Relaxed crystal structures

Hg2TaVS4 (R3m), relaxed in PBEsol:
{"group": "R3m", "cell": {"a": 3.199, "c": 53.308}, "sites": [["V", "3a", 0, 0, 0], ["Ta", "3a", 0, 0, 0.1668], ["S", "3a", 0, 0, 0.3602], ["Hg", "3a", 0, 0, 0.4155], ["S", "3a", 0, 0, 0.4703], ["S", "3a", 0, 0, 0.5299], ["Hg", "3a", 0, 0, 0.5846], ["S", "3a", 0, 0, 0.6398]]}
